Relaxed crystal structures

LiMnO(AsO4) (P-1), relaxed in r2SCAN+U+rVV10:
{"group": "P-1", "cell": {"a": 5.115, "b": 5.345, "c": 6.824, "alpha": 104.99, "beta": 102.39, "gamma": 107.39}, "sites": [["Li", "2i", 0.3394, 0.7274, 0.291], ["Mn", "1a", 0, 0, 0], ["Mn", "1b", 0, 0, 0.5], ["As", "2i", 0.3088, 0.6745, 0.7589], ["O", "2i", 0.0256, 0.6484, 0.8533], ["O", "2i", 0.0985, 0.9434, 0.2538], ["O", "2i", 0.2964, 0.8618, 0.5913], ["O", "2i", 0.3025, 0.3634, 0.613], ["O", "2i", 0.3894, 0.2021, 0.0289]]}

MnAsO4 (C2/c), relaxed in r2SCAN+U+rVV10:
{"group": "C2/c", "cell": {"a": 5.496, "b": 7.845, "c": 6.476, "beta": 95.23}, "sites": [["Mn", "4a", 0, 0, 0], ["As", "4e", 0, 0.3504, 0.25], ["O", "8f", 0.0005, 0.2387, 0.0298], ["O", "8f", 0.2486, -0.0206, 0.2367]]}

Mn4O3(AsO4)2 (P-1), relaxed in r2SCAN+U+rVV10:
{"group": "P-1", "cell": {"a": 6.292, "b": 6.616, "c": 5.141, "alpha": 105.92, "beta": 95.8, "gamma": 109.38}, "sites": [["Mn", "2i", 0.7495, 0.0267, 0.1101], ["Mn", "2i", 0.3633, 0.7457, 0.325], ["As", "2i", 0.1849, 0.3967, 0.6522], ["O", "1a", 0, 0, 0], ["O", "2i", 0.4701, 0.0275, 0.2506], ["O", "2i", 0.2787, 0.4624, 0.3794], ["O", "2i", 0.9076, 0.2048, 0.534], ["O", "2i", 0.3438, 0.267, 0.7739], ["O", "2i", 0.1999, 0.6271, 0.9047]]}

LiMnO2 (Cmc21), relaxed in r2SCAN+U+rVV10:
{"group": "Cmc2_1", "cell": {"a": 2.797, "b": 5.358, "c": 9.844}, "sites": [["Mn", "4a", 0, 0.3383, 0], ["Li", "4a", 0, 0.366, 0.2601], ["O", "4a", 0, 0.7138, 0.1151], ["O", "4a", 0, 0.9637, 0.8837]]}

LiMnO2 (Cmc21), relaxed in r2SCAN+U+rVV10:
{"group": "Cmc2_1", "cell": {"a": 2.827, "b": 5.557, "c": 10.09}, "sites": [["Mn", "4a", 0, 0.682, 0], ["Li", "4a", 0, 0.0323, 0.28], ["O", "4a", 0, 0.0347, 0.0965], ["O", "4a", 0, 0.2881, 0.8796]]}

LiMnO2 (Pnnm), relaxed in r2SCAN+U+rVV10:
{"group": "Pnnm", "cell": {"a": 5.034, "b": 5.102, "c": 2.791}, "sites": [["Mn", "2a", 0, 0, 0], ["Li", "2d", 0, 0.5, 0.5], ["O", "4g", 0.2857, 0.348, 0]]}

LiMnO2 (P-1), relaxed in r2SCAN+U+rVV10:
{"group": "P-1", "cell": {"a": 2.763, "b": 7.746, "c": 7.794, "alpha": 89.61, "beta": 83.43, "gamma": 86.77}, "sites": [["Li", "2i", 0.0759, 0.4134, 0.2549], ["Li", "2i", 0.2977, 0.2567, 0.5863], ["Mn", "2i", 0.0946, 0.7076, 0.0848], ["Mn", "2i", 0.3933, 0.0847, 0.2933], ["O", "2i", 0.0652, 0.0751, 0.7524], ["O", "2i", 0.1618, 0.7769, 0.5976], ["O", "2i", 0.364, 0.2456, 0.0745], ["O", "2i", 0.4326, 0.403, 0.7778]]}

LiMnO2 (Cm), relaxed in r2SCAN+U+rVV10:
{"group": "Cm", "cell": {"a": 5.557, "b": 2.825, "c": 5.057, "beta": 93.21}, "sites": [["Mn", "2a", 0, 0, 0], ["Li", "2a", 0.6926, 0, 0.5596], ["O", "2a", 0.6568, 0, 0.1934], ["O", "2a", 0.3814, 0, 0.7595]]}
